Crystal record: KMg3ZnAsO3 (Amm2)

KMg3ZnAsO3 was built from KZn4PO3 (P-6m2; itself a randomly generated crystal) by replacing P by As, then replacing 75% of the Zn by Mg in an ordered pattern.

PBE: plane-wave DFT (VASP), gave the structure
SevenNet-0: machine-learned potential, relaxed for itself
LDA: plane-wave DFT (GPAW), at the PBE geometry

Computing times, on virtual CPUs of a shared server
Method | k-points | One run
PBE (VASP) | 5×5×6 | not given
LDA (GPAW) | 5×5×6 | 4.4 min on 2 CPUs
SevenNet-0 | n/a | under 1 s on 1 CPU
One run is the wall time to compute the 9-atom cell from scratch, at fixed geometry with those k-points, plus any analysis of its bands, orbitals and charges, which differs between methods.

The crystal is orthorhombic (Amm2). Its primitive cell in JSON:
{"lattice_angstrom": [[6.5214, -0.0596, 0.0], [-3.3123, 5.737, 0.0], [0.0, 0.0, 4.2972]], "species": ["O", "O", "O", "As", "K", "Mg", "Mg", "Mg", "Zn"], "fractional": [[0.506, 0.01, 0.0], [0.9952, 0.4976, 0.0], [0.506, 0.496, 0.0], [0.0045, 0.0022, 0.5], [0.6503, 0.3251, 0.5], [0.8537, 0.1621, 0.0], [0.8537, 0.6916, 0.0], [0.3381, 0.6691, 0.0], [0.2925, 0.1463, 0.0]]}

At 0 K, SevenNet-0 finds it unstable, with imaginary vibration in a supercell of 72 atoms (down to 41i cm⁻¹).

Property | Method and value
Band gap (eV) | PBE gives 0.85, LDA gives 0.73
Formation energy (eV/atom) | PBE gives −1.526, SevenNet-0 gives −1.533
Volume per atom (Å³) | PBE gives 17.77, SevenNet-0 gives 18.62
Bulk modulus (GPa) | SevenNet-0 gives 52
Harmonic-mean electron mass (m_e) | PBE gives 0.127

In PBE the gap is indirect; the valence edge is mainly As p and O p.